Relaxed surfaces of TiC2TaS2LiZr (P63mc)

Miller indices refer to the conventional cell with roughly a = 3.2 Å, c = 23.3 Å. A slab's termination, or an adsorbate's site, needn't be the most stable one. Unless it was free, the lattice is the bulk crystal's, which may come from another functional.

A (0001) slab (8 C, 4 Li, 8 S, 4 Ta, 4 Ti and 4 Zr atoms), relaxed in r2SCAN with the first 22 atoms held:
32
Lattice="3.2892 0 0 0 5.697 0 0 0 38.1788" pbc="T T F"
C 1.645 0.949 12.055
C 0 3.798 12.055
Ti 0 0 13.33
Ti 1.645 2.848 13.33
C 0 1.899 14.507
C 1.645 4.747 14.507
Ta 1.645 0.949 15.689
Ta 0 3.798 15.689
S 0 1.899 17.353
S 1.645 4.747 17.353
Li 1.645 0.949 19.089
Li 0 3.798 19.089
S 0 0 20.68
S 1.645 2.848 20.68
Zr 1.645 0.949 22.435
Zr 0 3.798 22.435
C 0 1.899 23.645
C 1.645 4.747 23.645
Ti 0 0 24.919
Ti 1.645 2.848 24.919
C 1.645 0.949 26.097
C 0 3.798 26.097
Li 1.645 4.721 7.874
S 0 0.023 9.074
S 1.645 2.826 9.101
Zr 0 1.908 10.827
Zr 1.645 4.739 10.851
Ta 0 1.915 27.272
Ta 1.645 4.731 27.288
S 1.645 0.927 28.95
S 0 3.819 28.952
Li 0 1.916 30.191

A (0001) slab (4 C, 2 Li, 4 S, 2 Ta, 2 Ti and 2 Zr atoms), relaxed in r2SCAN with the first 9 atoms held:
16
Lattice="3.2892 0 0 -1.6446 2.8485 0 0 0 36.4424" pbc="T T F"
C 1.645 0.949 12.055
Ti 0 0 13.33
C 0 1.899 14.507
Ta 1.645 0.949 15.689
S 0 1.899 17.353
Li 1.645 0.949 19.089
S 0 0 20.68
Zr 1.645 0.949 22.435
C 0 1.899 23.645
Li 0 1.899 7.723
S 0 0 9.058
Zr 0 1.899 10.871
Ti 0 0 24.925
C 1.645 0.949 26.094
Ta 0 1.899 27.3
S 1.645 0.949 28.921

A (0001) slab (8 C, 4 Li, 8 S, 4 Ta, 4 Ti and 4 Zr atoms), relaxed in r2SCAN with the first 26 atoms held:
32
Lattice="3.2892 0 0 0 5.697 0 0 0 38.1788" pbc="T T F"
Zr 0 1.899 10.846
Zr 1.645 4.747 10.846
C 1.645 0.949 12.055
C 0 3.798 12.055
Ti 0 0 13.33
Ti 1.645 2.848 13.33
C 0 1.899 14.507
C 1.645 4.747 14.507
Ta 1.645 0.949 15.689
Ta 0 3.798 15.689
S 0 1.899 17.353
S 1.645 4.747 17.353
Li 1.645 0.949 19.089
Li 0 3.798 19.089
S 0 0 20.68
S 1.645 2.848 20.68
Zr 1.645 0.949 22.435
Zr 0 3.798 22.435
C 0 1.899 23.645
C 1.645 4.747 23.645
Ti 0 0 24.919
Ti 1.645 2.848 24.919
C 1.645 0.949 26.097
C 0 3.798 26.097
Ta 0 1.899 27.278
Ta 1.645 4.747 27.278
Li 1.645 4.709 7.882
S 0 0.027 9.072
S 1.645 2.822 9.115
S 0 3.822 28.94
S 1.645 0.926 28.961
Li 0 1.929 30.194

A (0001) slab with H added as an adsorbate (16 C, 1 H, 8 Li, 16 S, 8 Ta, 8 Ti and 8 Zr atoms), relaxed in r2SCAN with the first 58 atoms held:
65
Lattice="3.2892 5.697 0 -3.2892 5.697 0 0 0 38.1788" pbc="T T F"
Li -1.645 4.709 6.632
Li 1.645 4.709 6.632
S 0 0.027 7.822
S 0 5.724 7.822
S -1.645 8.519 7.865
S 1.645 8.519 7.865
Zr 0 1.899 9.596
Zr -1.645 4.747 9.596
Zr 1.645 4.747 9.596
Zr 0 7.596 9.596
C 0 3.798 10.805
C -1.645 6.646 10.805
C 1.645 6.646 10.805
C 0 9.495 10.805
Ti 0 0 12.08
Ti -1.645 2.848 12.08
Ti 1.645 2.848 12.08
Ti 0 5.697 12.08
C 0 1.899 13.257
C -1.645 4.747 13.257
C 1.645 4.747 13.257
C 0 7.596 13.257
Ta 0 3.798 14.439
Ta -1.645 6.646 14.439
Ta 1.645 6.646 14.439
Ta 0 9.495 14.439
S 0 1.899 16.103
S -1.645 4.747 16.103
S 1.645 4.747 16.103
S 0 7.596 16.103
Li 0 3.798 17.839
Li -1.645 6.646 17.839
Li 1.645 6.646 17.839
Li 0 9.495 17.839
S 0 0 19.43
S -1.645 2.848 19.43
S 1.645 2.848 19.43
S 0 5.697 19.43
Zr 0 3.798 21.185
Zr -1.645 6.646 21.185
Zr 1.645 6.646 21.185
Zr 0 9.495 21.185
C 0 1.899 22.395
C -1.645 4.747 22.395
C 1.645 4.747 22.395
C 0 7.596 22.395
Ti 0 0 23.669
Ti -1.645 2.848 23.669
Ti 1.645 2.848 23.669
Ti 0 5.697 23.669
C 0 3.798 24.847
C -1.645 6.646 24.847
C 1.645 6.646 24.847
C 0 9.495 24.847
Ta 0 1.899 26.028
Ta -1.645 4.747 26.028
Ta 1.645 4.747 26.028
Ta 0 7.596 26.028
S 0.001 3.807 27.666
S -1.645 6.627 27.655
S 1.645 6.656 27.698
S -0.001 9.504 27.666
Li 0.29 2.065 29.419
Li -0.29 7.761 29.419
H -1.645 7.985 30.473

A (0001) slab (16 C, 8 Li, 16 S, 8 Ta, 8 Ti and 8 Zr atoms), relaxed in r2SCAN with the first 58 atoms held:
64
Lattice="3.2892 5.697 0 -3.2892 5.697 0 0 0 38.1788" pbc="T T F"
Li -1.645 4.709 6.632
Li 1.645 4.709 6.632
S 0 0.027 7.822
S 0 5.724 7.822
S -1.645 8.519 7.865
S 1.645 8.519 7.865
Zr 0 1.899 9.596
Zr -1.645 4.747 9.596
Zr 1.645 4.747 9.596
Zr 0 7.596 9.596
C 0 3.798 10.805
C -1.645 6.646 10.805
C 1.645 6.646 10.805
C 0 9.495 10.805
Ti 0 0 12.08
Ti -1.645 2.848 12.08
Ti 1.645 2.848 12.08
Ti 0 5.697 12.08
C 0 1.899 13.257
C -1.645 4.747 13.257
C 1.645 4.747 13.257
C 0 7.596 13.257
Ta 0 3.798 14.439
Ta -1.645 6.646 14.439
Ta 1.645 6.646 14.439
Ta 0 9.495 14.439
S 0 1.899 16.103
S -1.645 4.747 16.103
S 1.645 4.747 16.103
S 0 7.596 16.103
Li 0 3.798 17.839
Li -1.645 6.646 17.839
Li 1.645 6.646 17.839
Li 0 9.495 17.839
S 0 0 19.43
S -1.645 2.848 19.43
S 1.645 2.848 19.43
S 0 5.697 19.43
Zr 0 3.798 21.185
Zr -1.645 6.646 21.185
Zr 1.645 6.646 21.185
Zr 0 9.495 21.185
C 0 1.899 22.395
C -1.645 4.747 22.395
C 1.645 4.747 22.395
C 0 7.596 22.395
Ti 0 0 23.669
Ti -1.645 2.848 23.669
Ti 1.645 2.848 23.669
Ti 0 5.697 23.669
C 0 3.798 24.847
C -1.645 6.646 24.847
C 1.645 6.646 24.847
C 0 9.495 24.847
Ta 0 1.899 26.028
Ta -1.645 4.747 26.028
Ta 1.645 4.747 26.028
Ta 0 7.596 26.028
S 0 3.821 27.69
S -1.645 6.623 27.71
S 1.645 6.623 27.71
S 0 9.518 27.69
Li 0 1.929 28.944
Li 0 7.626 28.944
